Relaxed structures: P4132 Ta3Al2C(110) on P63/mmc RhTe(10-10)

1 cell of Ta3Al2C(110) on 3 of RhTe(10-10), with [001] along [1-21-3]; the film is strained by −1.0% and −1.5% in the plane and +0.8% along its normal. The learned potential PET-MAD placed the film on the substrate, for up to three pairs of terminations. DFT then relaxed up to 6 Å on each side of the interface, with the rest of the substrate held and the rest of the film rigid, and the same atoms of each slab alone.

The interface (24 Al, 12 C, 24 Rh, 36 Ta and 24 Te atoms), relaxed in r2SCAN+rVV10:
120
Lattice="4.0058 5.6933 0 -8.0115 5.6933 0 0 0 43.2" pbc="T T F"
Te -0.003 1.421 7.541
Te -4.009 7.114 7.541
Te -0.003 7.114 7.541
Rh -2.002 2.793 8.778
Rh -6.013 5.74 8.781
Rh -2.007 5.74 8.781
Rh 1.998 5.74 8.781
Rh -6.007 8.487 8.778
Rh -2.002 8.487 8.778
Te -4.009 4.268 9.736
Te -0.003 4.268 9.736
Te -4.009 9.961 9.736
Te -2.003 1.423 11.003
Te -6.009 7.116 11.003
Te -2.003 7.116 11.003
Rh -4.005 2.849 12.088
Rh 0 2.849 12.088
Rh -4.006 5.69 12.087
Rh -0.001 5.69 12.087
Rh -4.005 8.542 12.088
Rh -4.006 11.384 12.087
Te -6.009 4.27 13.264
Te -2.003 4.27 13.264
Te 2.003 4.27 13.264
Te 0 1.423 14.421
Te -4.006 7.117 14.421
Te 0 7.117 14.421
Rh -5.925 5.69 15.534
Rh -1.976 2.865 15.586
Rh -1.992 5.713 15.572
Rh 1.907 5.654 15.61
Rh -1.926 8.555 15.596
Rh 1.85 2.846 15.659
Te -3.981 4.293 16.651
Te -0.056 4.299 16.831
Te -4.008 9.907 16.751
Te -6.071 7.015 17.784
Te 1.956 7.111 17.755
Te -1.929 7.144 17.862
Rh -0.142 0.243 18.956
Rh -4.074 8.098 19.003
Rh 0.072 7.538 19.522
Te -2.806 4.147 19.652
Rh -0.366 4.792 19.746
Te 2.084 4.171 19.854
Te -2.443 9.949 20.376
Rh -1.352 2.24 20.857
Rh -3.96 5.996 20.945
Al -1.744 7.207 21.297
Al 0.759 6.303 21.474
Ta 3.555 5.665 21.742
Ta -4.601 8.356 21.723
Ta -3.934 3.572 22.332
Ta -1.176 4.492 22.391
Al 0.7 2.411 22.463
Al -5.781 6.001 22.66
C -4.571 9.837 23.232
Al -1.801 1.877 23.293
Al -3.274 6.326 23.277
Ta -2.543 9.069 23.638
Ta 1.434 4.854 23.754
Ta -0.571 6.941 24.001
C -4.539 3.413 24.449
C -0.587 4.8 24.497
Ta -7.927 5.78 24.555
Ta -5.155 8.165 24.562
Ta -2.568 4.095 24.961
Ta 0.082 2.912 25.38
Ta -5.19 5.31 25.385
Al -2.875 6.949 25.767
C -6.544 6.979 25.769
Al 1.784 6.962 25.781
Al 2.24 4.513 26.49
Al -3.313 9.405 26.471
Ta -0.532 5.501 26.603
Ta -0.555 8.409 26.599
Ta 0.101 0.783 27.427
Ta -5.18 7.442 27.431
Al -1.758 3.081 27.575
Al -3.315 5.138 27.578
Al 0.689 3.49 28.287
Al -5.765 4.731 28.286
C -0.535 6.955 28.272
Ta 1.467 6.21 28.675
Ta -2.539 7.704 28.672
Ta -4.541 9.807 29.077
C -0.536 0.554 29.535
Ta -3.901 2.943 29.535
Ta -1.174 5.277 29.537
C -4.54 7.671 29.538
Ta -6.543 6.955 29.997
Ta -1.17 2.458 30.403
Ta -3.907 5.762 30.397
C -2.538 4.11 30.803
Al 1.125 4.109 30.772
Al -2.193 9.801 30.771
Al 0.675 6.553 31.49
Al -1.75 7.357 31.49
Ta 3.479 5.548 31.625
Ta -4.55 8.365 31.625
Ta -3.913 3.626 32.44
Ta -1.169 4.592 32.442
Al 0.68 2.291 32.559
Al -5.756 5.926 32.553
Al -1.777 1.881 33.28
Al -3.302 6.334 33.28
C -4.539 9.802 33.343
Ta 1.459 4.849 33.67
Ta -2.53 9.059 33.67
Ta -0.536 6.957 34.099
Ta -7.876 5.819 34.508
Ta -5.211 8.092 34.509
C -4.588 3.396 34.646
C -0.489 4.821 34.648
Ta -2.537 4.103 34.93
Ta 0.078 2.862 35.223
Ta -5.154 5.355 35.223
Al 1.856 6.89 35.705
C -6.544 6.953 35.697
Al -2.928 7.022 35.707

The strained slab of P4132 Ta3Al2C(110) alone (24 Al, 12 C and 36 Ta atoms), relaxed in r2SCAN+rVV10:
72
Lattice="4.0058 5.6933 0 -8.0115 5.6933 0 0 0 28" pbc="T T F"
Al 0.676 6.503 6.862
Al -1.754 7.434 6.863
Ta 3.565 5.504 7.117
Ta -4.643 8.433 7.117
Al 0.701 2.329 7.92
Ta -3.924 3.704 7.915
Ta -1.16 4.541 7.915
Al -5.785 5.917 7.925
Al -1.789 1.915 8.601
Al -3.294 6.33 8.603
C -4.544 9.816 8.651
Ta 1.431 4.847 9.013
Ta -2.508 9.09 9.013
Ta -0.539 6.969 9.466
C -4.526 3.404 9.921
C -0.558 4.841 9.919
Ta -7.92 5.795 9.909
Ta -5.174 8.143 9.909
Ta -2.542 4.122 10.401
Ta 0.098 2.918 10.776
Ta -5.18 5.326 10.777
Al -2.887 6.962 11.147
Al 1.809 6.975 11.145
C -6.547 6.969 11.168
Al 2.24 4.519 11.862
Al -3.318 9.419 11.862
Ta -0.523 5.51 12.014
Ta -0.553 8.426 12.015
Ta 0.098 0.794 12.824
Ta -5.183 7.453 12.828
Al -1.761 3.092 12.972
Al -3.317 5.149 12.975
Al 0.686 3.501 13.684
Al -5.768 4.742 13.683
C -0.538 6.966 13.669
Ta 1.465 6.221 14.072
Ta -2.542 7.715 14.069
Ta -4.544 9.818 14.473
C -0.539 0.565 14.932
Ta -3.904 2.954 14.932
Ta -1.176 5.288 14.934
C -4.543 7.682 14.935
Ta -6.546 6.966 15.394
Ta -1.173 2.469 15.8
Ta -3.91 5.773 15.794
C -2.541 4.121 16.2
Al 1.122 4.12 16.169
Al -2.196 9.812 16.168
Al 0.672 6.564 16.887
Al -1.753 7.368 16.887
Ta 3.476 5.559 17.022
Ta -4.553 8.376 17.021
Ta -3.916 3.637 17.837
Ta -1.172 4.603 17.839
Al 0.677 2.302 17.956
Al -5.759 5.937 17.95
Al -1.779 1.892 18.677
Al -3.305 6.345 18.677
C -4.542 9.813 18.74
Ta 1.456 4.86 19.067
Ta -2.533 9.07 19.067
Ta -0.539 6.968 19.496
Ta -7.879 5.83 19.905
Ta -5.214 8.103 19.906
C -4.591 3.407 20.043
C -0.491 4.832 20.045
Ta -2.54 4.114 20.327
Ta 0.075 2.873 20.62
Ta -5.157 5.366 20.62
Al 1.853 6.901 21.102
C -6.547 6.964 21.093
Al -2.93 7.033 21.104

The interface (24 Al, 12 C, 24 Rh, 36 Ta and 24 Te atoms), relaxed in r2SCAN+rVV10:
120
Lattice="4.0058 5.6933 0 -8.0115 5.6933 0 0 0 43.2" pbc="T T F"
Te -0.003 1.421 7.604
Te -4.009 7.114 7.604
Te -0.003 7.114 7.604
Rh -2.002 2.793 8.841
Rh -6.013 5.74 8.844
Rh -2.007 5.74 8.844
Rh 1.998 5.74 8.844
Rh -6.007 8.487 8.841
Rh -2.002 8.487 8.841
Te -4.009 4.268 9.8
Te -0.003 4.268 9.8
Te -4.009 9.961 9.8
Te -2.003 1.423 11.066
Te -6.009 7.116 11.066
Te -2.003 7.116 11.066
Rh -4.005 2.849 12.151
Rh 0 2.849 12.151
Rh -4.006 5.69 12.15
Rh -0.001 5.69 12.15
Rh -4.005 8.542 12.151
Rh -4.006 11.384 12.15
Te -6.009 4.27 13.327
Te -2.003 4.27 13.327
Te 2.003 4.27 13.327
Te 0 1.423 14.484
Te -4.006 7.117 14.484
Te 0 7.117 14.484
Rh -5.993 8.542 15.5
Rh -2.089 8.564 15.539
Rh -1.926 5.631 15.571
Rh -2.039 2.841 15.665
Rh 1.921 5.704 15.727
Rh -6.021 5.721 15.775
Te 0.025 4.149 16.782
Te -4.061 9.981 16.759
Te -3.998 4.321 16.909
Te -1.883 7.082 17.685
Te 1.842 7.183 17.991
Te -6.129 6.755 18.268
Rh -4.032 8.299 18.705
Rh -3.489 5.599 19.296
Rh -0.065 8.553 19.665
Rh -0.311 1.839 19.834
Te -1.136 4.472 20.056
Rh -6.279 4.765 20.128
Rh 1.054 6.02 20.231
Te 2.377 3.74 20.418
Te -2.374 7.816 20.59
Al -2.669 2.324 21.645
Al -4.148 4.584 21.567
Ta -5.989 6.868 21.603
Ta 3.368 5.925 21.729
Al -0.097 2.853 22.403
Al -2.666 9.832 22.537
Ta 0.561 5.571 22.912
C -1.396 6.33 22.887
Ta -3.361 7.088 23.052
Ta -5.391 9.156 23.31
Ta -2.073 4.531 23.647
C 2.606 5.596 23.719
C -5.412 6.993 23.707
Ta -0.692 8.105 23.727
Ta -7.376 6.323 24.213
Ta -2.018 1.8 24.524
Ta -4.732 5.131 24.616
Al 0.254 3.468 24.949
C -3.366 3.462 25.027
Al -3.034 9.176 25.004
Al -0.161 5.926 25.691
Al -2.607 6.723 25.725
Ta 2.59 4.936 25.818
Ta -5.364 7.714 25.82
Ta -2.022 3.97 26.64
Ta -0.741 8.681 26.644
Al -0.168 1.669 26.787
Al -6.622 5.302 26.802
Al -4.17 5.709 27.506
Al 1.394 6.949 27.505
C -5.394 9.174 27.491
Ta 0.614 4.229 27.891
Ta -3.391 8.428 27.894
Ta -1.388 6.332 28.296
C -1.387 4.196 28.757
Ta 3.258 5.162 28.754
Ta -6.032 7.495 28.756
C -1.389 8.466 28.754
Ta -3.39 3.48 29.216
Ta -0.754 2.287 29.616
Ta -6.028 4.676 29.622
C -7.396 6.329 30.017
Al -3.733 6.322 30.005
Al 0.959 6.333 30.004
Al 1.389 3.883 30.713
Al -4.17 8.775 30.714
Ta -1.393 4.873 30.861
Ta -1.384 7.785 30.863
Ta 3.248 5.864 31.672
Ta -6.027 6.791 31.676
Al -2.594 2.453 31.781
Al -4.188 4.508 31.788
C -1.386 6.327 32.487
Al -0.152 2.889 32.567
Al -2.626 9.766 32.57
Ta 0.62 5.606 32.853
Ta -3.397 7.05 32.855
Ta -5.395 9.175 33.234
C 2.613 5.572 33.754
C -5.393 7.085 33.76
Ta -1.943 4.732 33.874
Ta -0.838 7.925 33.874
Ta -7.399 6.321 34.231
Ta -2.046 1.829 34.501
Ta -4.739 5.136 34.504
C -3.392 3.481 34.719
Al 0.265 3.361 35.186
Al -3.039 9.282 35.184
Ta 2.507 4.882 35.7
Al -0.073 5.94 35.723
Al -2.698 6.708 35.728
Ta -5.279 7.764 35.707

The strained slab of P4132 Ta3Al2C(110) alone (24 Al, 12 C and 36 Ta atoms), relaxed in r2SCAN+rVV10:
72
Lattice="4.0058 5.6933 0 -8.0115 5.6933 0 0 0 28" pbc="T T F"
Al -2.675 2.38 7.002
Al -4.259 4.606 7.002
Ta 3.194 5.968 7.055
Ta -6.123 6.711 7.055
Al -0.123 2.92 7.547
Al -2.807 9.758 7.546
C -1.465 6.34 7.974
Ta 0.537 5.62 8.227
Ta -3.466 7.059 8.228
Ta -5.47 9.186 8.475
Ta -2.113 4.573 8.896
Ta -0.816 8.106 8.896
C 2.578 5.633 9
C -5.508 7.045 9
Ta -7.473 6.339 9.517
Ta -2.14 1.829 9.859
Ta -4.794 5.156 9.86
C -3.467 3.493 10.236
Al 0.179 3.474 10.177
Al -3.108 9.204 10.177
Al -0.245 5.928 10.944
Al -2.685 6.752 10.945
Ta 2.51 4.944 11.071
Ta -5.439 7.734 11.071
Ta -2.114 3.991 11.883
Ta -0.815 8.688 11.881
Al -0.239 1.685 12.047
Al -6.695 5.3 12.048
Al 1.318 6.96 12.749
C -5.47 9.184 12.735
Al -4.246 5.719 12.75
Ta 0.537 4.24 13.135
Ta -3.468 8.439 13.138
Ta -1.464 6.343 13.539
C -1.463 4.207 14.001
Ta 3.182 5.172 13.998
Ta -6.108 7.506 14
C -1.466 8.476 13.998
Ta -3.467 3.491 14.46
Ta -0.83 2.298 14.859
Ta -6.105 4.687 14.865
Al -3.809 6.332 15.249
Al 0.883 6.344 15.248
C -7.472 6.34 15.261
Al 1.313 3.893 15.957
Al -4.247 8.786 15.958
Ta -1.47 4.884 16.105
Ta -1.461 7.795 16.106
Ta 3.171 5.875 16.916
Ta -6.103 6.802 16.92
Al -2.671 2.464 17.025
Al -4.265 4.518 17.031
C -1.463 6.338 17.731
Al -0.229 2.899 17.811
Al -2.702 9.776 17.814
Ta 0.543 5.617 18.096
Ta -3.474 7.061 18.099
Ta -5.471 9.185 18.477
C 2.536 5.583 18.998
C -5.469 7.096 19.003
Ta -2.019 4.743 19.118
Ta -0.914 7.935 19.118
Ta -7.476 6.332 19.475
Ta -2.123 1.84 19.744
Ta -4.816 5.147 19.747
C -3.469 3.491 19.963
Al 0.188 3.371 20.429
Al -3.116 9.292 20.428
Ta 2.431 4.893 20.943
Al -0.15 5.95 20.967
Al -2.775 6.719 20.972
Ta -5.356 7.774 20.951

The interface (24 Al, 12 C, 24 Rh, 36 Ta and 24 Te atoms), relaxed in r2SCAN+rVV10:
120
Lattice="4.0058 5.6933 0 -8.0115 5.6933 0 0 0 43.2" pbc="T T F"
Te -0.003 1.421 7.513
Te -4.009 7.114 7.513
Te -0.003 7.114 7.513
Rh -2.002 2.793 8.75
Rh -6.007 8.487 8.75
Rh -2.002 8.487 8.75
Rh -6.013 5.74 8.753
Rh -2.007 5.74 8.753
Rh 1.998 5.74 8.753
Te -4.009 4.268 9.708
Te -0.003 4.268 9.708
Te -4.009 9.961 9.708
Te -2.003 1.423 10.975
Te -6.009 7.116 10.975
Te -2.003 7.116 10.975
Rh -4.005 2.849 12.06
Rh 0 2.849 12.06
Rh -4.006 5.69 12.059
Rh -0.001 5.69 12.059
Rh -4.005 8.542 12.06
Rh -4.006 11.384 12.059
Te -6.009 4.27 13.236
Te -2.003 4.27 13.236
Te 2.003 4.27 13.236
Te 0 1.423 14.392
Te -4.006 7.117 14.392
Te 0 7.117 14.392
Rh 1.96 2.877 15.528
Rh -6.027 5.683 15.489
Rh -2.014 8.511 15.489
Rh -2.061 2.872 15.578
Rh -1.853 5.695 15.637
Rh 1.978 5.671 15.598
Te -3.955 9.92 16.62
Te -4.014 4.37 16.66
Te -0.009 4.21 16.825
Te -6.056 7.137 17.681
Te 1.872 7.12 17.775
Te -1.819 7.067 17.982
Rh -4.749 3.565 19.02
Rh -0.121 0.965 19.269
Rh -3.867 6.129 19.255
Te 2.622 4.244 19.623
Rh -0.028 3.981 19.922
Rh 0.124 6.845 19.898
Rh -3.187 8.619 19.899
Te -6.15 5.473 20.334
Te -2.652 3.602 20.484
C -0.34 5.551 21.312
Al 0.554 2.123 21.43
Ta -2.461 6.35 21.462
Al -1.411 8.92 21.527
Ta 1.7 4.905 22.044
Ta -4.302 8.552 22.257
Ta -0.981 4.043 22.745
C -4.154 6.426 22.74
Ta 0.336 7.253 22.701
C -4.329 10.703 22.752
Ta -6.318 5.663 23.152
Ta -3.686 4.493 23.546
Ta -0.969 1.155 23.662
C -2.366 2.796 23.921
Al 1.318 2.785 23.903
Al -2.008 8.515 23.971
Al 0.866 5.233 24.708
Al -1.568 6.052 24.659
Ta -4.371 7.05 24.857
Ta -4.346 9.944 24.855
Ta -1.007 3.303 25.638
Ta 0.298 8.008 25.63
Al -5.57 4.623 25.767
Al -7.124 6.691 25.78
Al -3.124 5.03 26.482
Al 2.442 6.275 26.497
C -4.354 8.499 26.494
Ta 1.651 3.548 26.88
Ta -2.354 7.747 26.883
Ta -0.351 5.651 27.285
C -0.35 3.515 27.746
Ta -4.995 6.814 27.745
C -0.352 7.785 27.744
Ta -3.716 10.174 27.743
Ta -2.353 2.8 28.206
Ta 0.284 1.606 28.605
Ta -4.991 3.995 28.611
C -6.358 5.648 29.006
Al -2.696 5.641 28.994
Al 1.996 5.652 28.993
Al -3.133 8.094 29.704
Al -5.585 8.895 29.703
Ta -0.351 4.196 29.851
Ta -0.35 7.101 29.853
Ta -4.989 6.127 30.657
Ta -3.725 10.861 30.654
Al -1.575 1.771 30.794
Al -3.133 3.831 30.799
Al 0.874 2.184 31.517
C -0.35 5.646 31.511
Al -1.576 9.108 31.521
Ta 1.645 4.906 31.876
Ta -2.347 6.389 31.877
Ta -4.356 8.495 32.263
C -4.362 6.389 32.748
C -4.351 10.6 32.743
Ta -1 3.955 32.758
Ta 0.298 7.338 32.76
Ta -6.359 5.644 33.189
Ta -0.981 1.121 33.596
Ta -3.727 4.481 33.602
C -2.354 2.799 34.03
Al 1.328 2.79 34.042
Al -2.029 8.495 34.046
Ta -4.278 7.042 34.744
Ta -4.434 9.941 34.738
Al 0.901 5.291 34.83
Al -1.612 5.993 34.853
Ta -1.039 3.323 35.539
Ta 0.338 7.953 35.538
Al -5.475 4.655 35.779
Al -7.242 6.64 35.78

The strained slab of P4132 Ta3Al2C(110) alone (24 Al, 12 C and 36 Ta atoms), relaxed in r2SCAN+rVV10:
72
Lattice="4.0058 5.6933 0 -8.0115 5.6933 0 0 0 28" pbc="T T F"
Al 0.989 1.939 6.88
Al -1.415 8.764 6.88
C -0.213 5.352 6.955
Ta 1.76 4.554 7.386
Ta -2.187 6.15 7.387
Ta -4.219 8.198 7.651
C -4.217 6.017 7.926
C -4.222 10.379 7.927
Ta -0.849 3.68 8.049
Ta 0.422 7.023 8.049
Ta -6.223 5.351 8.444
Ta -0.861 0.841 8.908
Ta -3.573 4.169 8.908
C -2.216 2.506 9.265
Al 1.454 2.495 9.322
Al -1.881 8.208 9.323
Al 1.008 4.946 10.03
Al -1.435 5.757 10.031
Ta -4.192 6.741 10.143
Ta -4.247 9.655 10.143
Ta -0.867 2.999 10.97
Ta 0.441 7.704 10.969
Al -5.442 4.33 11.094
Al -7.001 6.372 11.093
Al -2.999 4.724 11.822
Al 2.573 5.979 11.821
C -4.22 8.198 11.784
Ta 1.788 3.252 12.202
Ta -2.217 7.451 12.205
Ta -0.213 5.355 12.607
C -0.213 3.219 13.068
Ta -4.858 6.518 13.067
C -0.215 7.488 13.066
Ta -3.579 9.877 13.065
Ta -2.216 2.503 13.528
Ta 0.421 1.31 13.927
Ta -4.854 3.699 13.933
Al -2.558 5.344 14.316
C -6.221 5.352 14.329
Al 2.134 5.356 14.316
Al -2.996 7.798 15.026
Al -5.448 8.599 15.025
Ta -0.213 3.9 15.173
Ta -0.213 6.804 15.175
Ta -4.852 5.831 15.979
Ta -3.588 10.564 15.976
Al -1.438 1.474 16.116
Al -2.996 3.534 16.121
Al 1.011 1.888 16.839
C -0.213 5.349 16.833
Al -1.438 8.811 16.843
Ta 1.782 4.609 17.198
Ta -2.21 6.093 17.2
Ta -4.219 8.199 17.585
Ta -0.863 3.659 18.081
C -4.224 6.093 18.07
Ta 0.435 7.042 18.082
C -4.214 10.304 18.066
Ta -6.222 5.347 18.511
Ta -0.844 0.824 18.918
Ta -3.59 4.185 18.924
C -2.217 2.502 19.352
Al 1.466 2.493 19.364
Al -1.892 8.198 19.368
Ta -4.141 6.746 20.066
Ta -4.297 9.644 20.061
Al 1.039 4.994 20.152
Al -1.475 5.696 20.175
Ta -0.902 3.027 20.861
Ta 0.475 7.657 20.86
Al -5.337 4.359 21.101
Al -7.104 6.343 21.102
